Relaxed crystal structures

Sn3O4 (P21/c), relaxed in r2SCAN:
{"group": "P2_1/c", "cell": {"a": 8.382, "b": 4.885, "c": 5.766, "beta": 95.23}, "sites": [["Sn", "2a", 0, 0, 0], ["Sn", "4e", 0.3165, 0, 0.712], ["O", "4e", 0.0938, 0.197, 0.7255], ["O", "4e", 0.2246, 0.6786, 0.5059]]}
